Relaxed structures from a DFT study of the reaction SiH2Cl* → SiH2* + Cl* (decomposition of an adsorbed fragment; the group's Cl moves to a surface Ge atom that is three or more bonds from its site, and its Si atom bonds to a surface Ge atom that is two bonds from its site) at the two atoms of one dimer (Ge-SiH2Cl and Ge-Cl) on otherwise clean Ge(001)-2×1

They can include metastable forms and reference structures, such as a clean host or a free molecule. Learned potentials proposed many of the starting structures, and made any amorphous part.

A slab (Cl2Ge112H34Si), relaxed in r2SCAN+rVV10 with the first 64 atoms held:
149
Lattice="16.001 0 0 0 16.001 0 0 0 25" pbc="T T F"
H 2 0.829 6
H 6 0.829 6
H 10.001 0.829 6
H 14.001 0.829 6
H 2 3.171 6
H 6 3.171 6
H 10.001 3.171 6
H 14.001 3.171 6
H 2 4.829 6
H 6 4.829 6
H 10.001 4.829 6
H 14.001 4.829 6
H 2 7.171 6
H 6 7.171 6
H 10.001 7.171 6
H 14.001 7.171 6
H 2 8.83 6
H 6 8.83 6
H 10.001 8.83 6
H 14.001 8.83 6
H 2 11.172 6
H 6 11.172 6
H 10.001 11.172 6
H 14.001 11.172 6
H 2 12.83 6
H 6 12.83 6
H 10.001 12.83 6
H 14.001 12.83 6
H 2 15.172 6
H 6 15.172 6
H 10.001 15.172 6
H 14.001 15.172 6
Ge 2 2 7
Ge 6 2 7
Ge 10.001 2 7
Ge 14.001 2 7
Ge 2 6 7
Ge 6 6 7
Ge 10.001 6 7
Ge 14.001 6 7
Ge 2 10.001 7
Ge 6 10.001 7
Ge 10.001 10.001 7
Ge 14.001 10.001 7
Ge 2 14.001 7
Ge 6 14.001 7
Ge 10.001 14.001 7
Ge 14.001 14.001 7
Ge 0 2 8.414
Ge 4 2 8.414
Ge 8.001 2 8.414
Ge 12.001 2 8.414
Ge 0 6 8.414
Ge 4 6 8.414
Ge 8.001 6 8.414
Ge 12.001 6 8.414
Ge 0 10.001 8.414
Ge 4 10.001 8.414
Ge 8.001 10.001 8.414
Ge 12.001 10.001 8.414
Ge 0 14.001 8.414
Ge 4 14.001 8.414
Ge 8.001 14.001 8.414
Ge 12.001 14.001 8.414
Ge 4.03 0.001 9.836
Ge 12.004 0.009 9.841
Ge 4.045 3.99 9.809
Ge 7.962 3.995 9.803
Ge 12.071 3.985 9.8
Ge 15.996 3.996 9.816
Ge 4.01 8.009 9.815
Ge 7.955 8.004 9.821
Ge 12.044 8.015 9.802
Ge 15.954 8.005 9.817
Ge 4.064 11.998 9.833
Ge 7.986 12.002 9.837
Ge 12.031 11.993 9.849
Ge 15.974 11.999 9.835
Ge 15.946 15.998 9.822
Ge 7.958 0.01 9.85
Ge 2.028 4 11.149
Ge 10.024 3.972 11.074
Ge 1.975 8.006 11.149
Ge 10.016 8.082 11.108
Ge 2.027 12.001 11.148
Ge 1.974 15.993 11.145
Ge 9.984 0.019 11.222
Ge 10.001 11.993 11.206
Ge 6 3.97 11.302
Ge 14.032 3.989 11.302
Ge 5.968 8.029 11.3
Ge 13.991 8.028 11.312
Ge 14.009 11.987 11.346
Ge 13.974 15.973 11.323
Ge 6.033 11.997 11.351
Ge 5.988 15.997 11.362
Ge 10.067 6.01 12.321
Ge 1.99 1.996 12.529
Ge 2.017 6.003 12.536
Ge 1.988 10.004 12.544
Ge 1.995 13.999 12.544
Ge 9.897 2.086 12.604
Ge 9.965 9.986 12.612
Ge 9.958 14.006 12.597
Ge 5.948 6.001 12.681
Ge 14.073 5.998 12.72
Ge 5.992 2.006 12.828
Ge 14.037 1.988 12.759
Ge 6.002 9.988 12.823
Ge 13.958 9.993 12.828
Ge 6.009 13.992 12.826
Ge 13.974 13.989 12.812
Ge 8.136 6.006 13.741
Ge 11.948 6.019 13.943
Ge 0.092 1.853 14.141
Ge 11.95 1.904 14.115
Ge 3.889 2.121 14.129
Ge 3.932 5.874 14.129
Ge 0.105 6.127 14.128
Ge 0.067 9.859 14.135
Ge 3.905 10.134 14.136
Ge 3.909 13.859 14.144
Ge 0.075 14.112 14.13
Ge 8.069 9.954 14.218
Ge 11.854 10.115 14.168
Ge 11.901 13.759 14.18
Ge 8.09 14.05 14.179
Ge 8.042 1.938 14.261
Ge 0.987 3.992 14.913
Ge 11.033 3.993 14.897
Ge 3.017 8.002 14.915
Ge 0.978 11.984 14.923
Ge 10.877 15.844 14.935
Ge 3.003 15.986 14.925
Ge 11.202 7.972 15.22
Ge 8.584 4.188 15.336
Ge 8.71 7.77 15.337
Ge 8.853 12.003 15.384
Ge 3.379 3.998 15.74
Ge 0.621 7.993 15.753
Ge 3.369 11.994 15.764
Ge 0.61 15.978 15.752
Ge 8.532 15.972 15.773
Ge 11.399 11.939 15.861
Si 8.127 6.016 16.935
H 6.642 5.988 17.069
Cl 11.981 7.737 17.262
Cl 7.842 12.028 17.344
H 8.736 5.98 18.292

A slab (Cl2Ge112H34Si), relaxed in r2SCAN+rVV10 with the first 64 atoms held:
149
Lattice="16.001 0 0 0 16.001 0 0 0 25" pbc="T T F"
H 2 0.829 6
H 6 0.829 6
H 10.001 0.829 6
H 14.001 0.829 6
H 2 3.171 6
H 6 3.171 6
H 10.001 3.171 6
H 14.001 3.171 6
H 2 4.829 6
H 6 4.829 6
H 10.001 4.829 6
H 14.001 4.829 6
H 2 7.171 6
H 6 7.171 6
H 10.001 7.171 6
H 14.001 7.171 6
H 2 8.83 6
H 6 8.83 6
H 10.001 8.83 6
H 14.001 8.83 6
H 2 11.172 6
H 6 11.172 6
H 10.001 11.172 6
H 14.001 11.172 6
H 2 12.83 6
H 6 12.83 6
H 10.001 12.83 6
H 14.001 12.83 6
H 2 15.172 6
H 6 15.172 6
H 10.001 15.172 6
H 14.001 15.172 6
Ge 2 2 7
Ge 6 2 7
Ge 10.001 2 7
Ge 14.001 2 7
Ge 2 6 7
Ge 6 6 7
Ge 10.001 6 7
Ge 14.001 6 7
Ge 2 10.001 7
Ge 6 10.001 7
Ge 10.001 10.001 7
Ge 14.001 10.001 7
Ge 2 14.001 7
Ge 6 14.001 7
Ge 10.001 14.001 7
Ge 14.001 14.001 7
Ge 0 2 8.414
Ge 4 2 8.414
Ge 8.001 2 8.414
Ge 12.001 2 8.414
Ge 0 6 8.414
Ge 4 6 8.414
Ge 8.001 6 8.414
Ge 12.001 6 8.414
Ge 0 10.001 8.414
Ge 4 10.001 8.414
Ge 8.001 10.001 8.414
Ge 12.001 10.001 8.414
Ge 0 14.001 8.414
Ge 4 14.001 8.414
Ge 8.001 14.001 8.414
Ge 12.001 14.001 8.414
Ge 15.951 0.003 9.819
Ge 4.05 4.004 9.835
Ge 7.975 4 9.837
Ge 12.043 4.007 9.848
Ge 15.98 4 9.829
Ge 3.998 7.992 9.817
Ge 7.939 7.999 9.822
Ge 12.049 7.984 9.809
Ge 15.964 7.996 9.819
Ge 0.003 12.007 9.815
Ge 4.036 12.01 9.813
Ge 7.956 12.006 9.807
Ge 12.078 12.015 9.802
Ge 4.024 15.999 9.83
Ge 7.947 15.992 9.844
Ge 12.013 15.993 9.841
Ge 1.977 0.005 11.146
Ge 10.003 7.932 11.098
Ge 10.027 12.029 11.069
Ge 2.015 4.014 11.159
Ge 10.003 4.012 11.192
Ge 1.974 7.998 11.166
Ge 2.022 11.99 11.163
Ge 9.977 15.97 11.201
Ge 13.983 0.022 11.326
Ge 14.02 4.019 11.346
Ge 5.956 7.984 11.305
Ge 14.002 7.976 11.317
Ge 5.994 12.02 11.306
Ge 14.042 12.005 11.302
Ge 6.024 4.014 11.351
Ge 5.982 15.997 11.356
Ge 10.071 9.997 12.332
Ge 1.994 2.001 12.532
Ge 1.992 14.007 12.528
Ge 9.989 1.992 12.574
Ge 2.011 5.997 12.552
Ge 9.974 6.015 12.61
Ge 2.045 10.001 12.55
Ge 9.903 13.919 12.595
Ge 5.914 10.002 12.706
Ge 14.12 10.002 12.733
Ge 5.974 2.009 12.807
Ge 14.024 2.013 12.806
Ge 5.942 6.02 12.826
Ge 14.018 6.008 12.833
Ge 5.979 13.99 12.825
Ge 14.067 14.006 12.758
Ge 8.123 10.006 13.731
Ge 11.979 9.974 13.937
Ge 0.108 1.891 14.148
Ge 3.892 2.148 14.146
Ge 3.857 5.929 14.149
Ge 11.886 5.916 14.144
Ge 3.897 10.074 14.149
Ge 3.886 13.866 14.138
Ge 11.964 14.069 14.095
Ge 8.064 1.892 14.152
Ge 11.934 2.193 14.157
Ge 8.017 6.119 14.223
Ge 0.111 6.174 14.167
Ge 0.145 9.838 14.157
Ge 0.113 14.131 14.156
Ge 8.041 14.054 14.243
Ge 3.008 0.007 14.922
Ge 10.906 0.119 14.937
Ge 1.012 4.033 14.915
Ge 1.02 11.985 14.908
Ge 11.039 11.985 14.896
Ge 9.017 4.006 14.997
Ge 11.219 8.037 15.232
Ge 3.177 8.004 15.296
Ge 8.732 8.27 15.346
Ge 8.589 11.815 15.335
Ge 3.389 4.032 15.747
Ge 3.399 11.98 15.735
Ge 0.618 0.014 15.762
Ge 8.553 0.003 15.782
Ge 11.407 4.053 15.78
Ge 0.637 8.008 15.836
Si 8.108 10.008 16.948
H 6.626 10.025 17.066
Cl 4.212 7.982 17.257
Cl 11.983 8.249 17.278
H 8.728 10.045 18.3

A slab (Cl2Ge112H34Si), relaxed in r2SCAN+rVV10 with the first 64 atoms held:
149
Lattice="16.001 0 0 0 16.001 0 0 0 25" pbc="T T F"
H 2 0.829 6
H 6 0.829 6
H 10.001 0.829 6
H 14.001 0.829 6
H 2 3.171 6
H 6 3.171 6
H 10.001 3.171 6
H 14.001 3.171 6
H 2 4.829 6
H 6 4.829 6
H 10.001 4.829 6
H 14.001 4.829 6
H 2 7.171 6
H 6 7.171 6
H 10.001 7.171 6
H 14.001 7.171 6
H 2 8.83 6
H 6 8.83 6
H 10.001 8.83 6
H 14.001 8.83 6
H 2 11.172 6
H 6 11.172 6
H 10.001 11.172 6
H 14.001 11.172 6
H 2 12.83 6
H 6 12.83 6
H 10.001 12.83 6
H 14.001 12.83 6
H 2 15.172 6
H 6 15.172 6
H 10.001 15.172 6
H 14.001 15.172 6
Ge 2 2 7
Ge 6 2 7
Ge 10.001 2 7
Ge 14.001 2 7
Ge 2 6 7
Ge 6 6 7
Ge 10.001 6 7
Ge 14.001 6 7
Ge 2 10.001 7
Ge 6 10.001 7
Ge 10.001 10.001 7
Ge 14.001 10.001 7
Ge 2 14.001 7
Ge 6 14.001 7
Ge 10.001 14.001 7
Ge 14.001 14.001 7
Ge 0 2 8.414
Ge 4 2 8.414
Ge 8.001 2 8.414
Ge 12.001 2 8.414
Ge 0 6 8.414
Ge 4 6 8.414
Ge 8.001 6 8.414
Ge 12.001 6 8.414
Ge 0 10.001 8.414
Ge 4 10.001 8.414
Ge 8.001 10.001 8.414
Ge 12.001 10.001 8.414
Ge 0 14.001 8.414
Ge 4 14.001 8.414
Ge 8.001 14.001 8.414
Ge 12.001 14.001 8.414
Ge 4.017 0.001 9.829
Ge 7.943 0.001 9.83
Ge 15.937 0 9.826
Ge 4.049 3.993 9.811
Ge 7.997 4.001 9.827
Ge 12.05 4.01 9.843
Ge 15.992 3.997 9.82
Ge 4.005 8 9.819
Ge 7.949 7.999 9.817
Ge 12.038 8.001 9.821
Ge 15.945 8.001 9.824
Ge 4.046 12.007 9.81
Ge 7.995 12.001 9.823
Ge 12.055 11.993 9.838
Ge 15.992 12.005 9.817
Ge 12.016 15.998 9.829
Ge 1.968 0.005 11.145
Ge 2.031 4.003 11.149
Ge 9.987 7.982 11.131
Ge 2.028 12.002 11.148
Ge 9.977 0.008 11.154
Ge 10.016 4.005 11.196
Ge 1.969 7.999 11.156
Ge 10.02 11.988 11.184
Ge 5.977 0.012 11.337
Ge 13.971 0.006 11.336
Ge 6.017 3.959 11.289
Ge 14.039 3.986 11.32
Ge 5.975 7.996 11.3
Ge 13.985 7.995 11.339
Ge 6.018 12.039 11.287
Ge 14.04 12.016 11.321
Ge 2 2.002 12.54
Ge 10.068 9.939 12.546
Ge 2.002 10.004 12.541
Ge 2 14.004 12.533
Ge 9.977 1.989 12.561
Ge 2.002 5.999 12.551
Ge 10.059 6.053 12.574
Ge 10.007 14.003 12.553
Ge 5.963 5.963 12.703
Ge 5.951 10.034 12.699
Ge 6.021 2.001 12.814
Ge 13.984 2.001 12.804
Ge 14.022 5.974 12.776
Ge 14.042 10.024 12.77
Ge 5.997 14.008 12.789
Ge 14.006 14.005 12.797
Ge 8.033 5.894 14.018
Ge 8.024 10.051 14.017
Ge 0.081 1.871 14.13
Ge 8.117 1.917 14.144
Ge 3.92 2.134 14.129
Ge 11.898 2.164 14.147
Ge 3.943 5.844 14.12
Ge 11.947 5.827 14.116
Ge 0.09 6.125 14.145
Ge 0.1 9.864 14.148
Ge 3.932 10.145 14.116
Ge 11.954 10.123 14.095
Ge 3.912 13.878 14.127
Ge 11.918 13.908 14.147
Ge 0.092 14.13 14.134
Ge 8.076 14.187 14.143
Ge 3.015 0.008 14.915
Ge 10.993 0.035 14.928
Ge 0.993 3.994 14.922
Ge 3.08 7.991 14.864
Ge 0.995 12 14.92
Ge 9.054 12.096 14.922
Ge 8.308 7.974 15.203
Ge 8.88 3.961 15.31
Ge 11.907 7.984 15.284
Ge 0.625 0.003 15.745
Ge 0.699 7.992 15.743
Ge 3.394 12.006 15.744
Ge 11.429 11.987 15.712
Ge 8.604 0.041 15.757
Ge 3.394 3.994 15.756
Ge 11.418 4.02 15.805
Cl 13.596 8.025 16.729
Si 10.021 7.992 16.798
Cl 7.829 4.075 17.251
H 10.021 6.77 17.639
H 10.023 9.232 17.615

A slab (Cl2Ge112H34Si), relaxed in r2SCAN+rVV10 with the first 64 atoms held:
149
Lattice="16.001 0 0 0 16.001 0 0 0 25" pbc="T T F"
H 2 0.829 6
H 6 0.829 6
H 10.001 0.829 6
H 14.001 0.829 6
H 2 3.171 6
H 6 3.171 6
H 10.001 3.171 6
H 14.001 3.171 6
H 2 4.829 6
H 6 4.829 6
H 10.001 4.829 6
H 14.001 4.829 6
H 2 7.171 6
H 6 7.171 6
H 10.001 7.171 6
H 14.001 7.171 6
H 2 8.83 6
H 6 8.83 6
H 10.001 8.83 6
H 14.001 8.83 6
H 2 11.172 6
H 6 11.172 6
H 10.001 11.172 6
H 14.001 11.172 6
H 2 12.83 6
H 6 12.83 6
H 10.001 12.83 6
H 14.001 12.83 6
H 2 15.172 6
H 6 15.172 6
H 10.001 15.172 6
H 14.001 15.172 6
Ge 2 2 7
Ge 6 2 7
Ge 10.001 2 7
Ge 14.001 2 7
Ge 2 6 7
Ge 6 6 7
Ge 10.001 6 7
Ge 14.001 6 7
Ge 2 10.001 7
Ge 6 10.001 7
Ge 10.001 10.001 7
Ge 14.001 10.001 7
Ge 2 14.001 7
Ge 6 14.001 7
Ge 10.001 14.001 7
Ge 14.001 14.001 7
Ge 0 2 8.414
Ge 4 2 8.414
Ge 8.001 2 8.414
Ge 12.001 2 8.414
Ge 0 6 8.414
Ge 4 6 8.414
Ge 8.001 6 8.414
Ge 12.001 6 8.414
Ge 0 10.001 8.414
Ge 4 10.001 8.414
Ge 8.001 10.001 8.414
Ge 12.001 10.001 8.414
Ge 0 14.001 8.414
Ge 4 14.001 8.414
Ge 8.001 14.001 8.414
Ge 12.001 14.001 8.414
Ge 7.941 -0.001 9.834
Ge 15.936 0.001 9.823
Ge 4.061 4.003 9.832
Ge 7.982 4 9.83
Ge 12.036 4.007 9.845
Ge 15.975 4.001 9.83
Ge 4.008 7.992 9.816
Ge 7.952 7.998 9.816
Ge 12.041 7.984 9.804
Ge 15.95 7.997 9.819
Ge 4.054 12.01 9.813
Ge 7.982 12.006 9.813
Ge 12.075 12.015 9.803
Ge 15.998 12.004 9.822
Ge 4.022 15.997 9.837
Ge 11.995 15.995 9.839
Ge 1.967 0 11.145
Ge 2.024 4.001 11.146
Ge 1.973 7.999 11.15
Ge 10.004 7.958 11.105
Ge 10.043 12.038 11.097
Ge 9.998 4.017 11.191
Ge 2.036 12 11.151
Ge 9.953 15.975 11.191
Ge 13.965 0.008 11.328
Ge 6.034 4.003 11.347
Ge 14.013 4.007 11.342
Ge 5.97 7.986 11.3
Ge 13.988 7.984 11.32
Ge 6.014 12.028 11.305
Ge 14.035 12.007 11.311
Ge 5.984 15.99 11.358
Ge 10.118 10.001 12.357
Ge 1.993 2 12.534
Ge 1.985 5.998 12.541
Ge 2.024 9.998 12.543
Ge 1.99 14.002 12.538
Ge 9.986 1.995 12.56
Ge 9.972 6.025 12.593
Ge 9.927 13.963 12.584
Ge 5.976 10.003 12.698
Ge 14.06 10.001 12.748
Ge 5.995 2.001 12.811
Ge 13.992 2.001 12.803
Ge 5.989 6.018 12.812
Ge 13.976 6.002 12.816
Ge 6.016 13.986 12.84
Ge 14.011 14.002 12.778
Ge 8.175 10.017 13.747
Ge 11.946 9.999 13.994
Ge 0.083 1.875 14.132
Ge 3.901 2.132 14.136
Ge 3.898 5.875 14.133
Ge 11.864 5.897 14.139
Ge 0.072 6.14 14.142
Ge 0.108 9.872 14.132
Ge 3.946 10.132 14.135
Ge 3.904 13.872 14.131
Ge 11.902 13.987 14.09
Ge 0.082 14.133 14.141
Ge 8.08 1.868 14.161
Ge 11.906 2.151 14.155
Ge 8.046 6.117 14.234
Ge 8.087 14.025 14.254
Ge 3.003 -0.001 14.921
Ge 0.976 4.009 14.92
Ge 3.018 8.011 14.918
Ge 0.99 12.003 14.923
Ge 10.949 0.052 14.961
Ge 9.027 3.984 14.991
Ge 11.256 8.014 15.242
Ge 11.175 11.948 15.263
Ge 8.763 8.271 15.362
Ge 8.675 11.799 15.351
Ge 3.367 4.004 15.75
Ge 3.384 12.003 15.748
Ge 0.613 0.006 15.752
Ge 11.416 4.027 15.772
Ge 0.624 8.008 15.76
Ge 8.582 15.986 15.793
Si 8.091 10.021 16.948
H 6.601 9.991 17.013
Cl 12.046 8.079 17.282
Cl 11.987 11.965 17.294
H 8.637 10.03 18.331
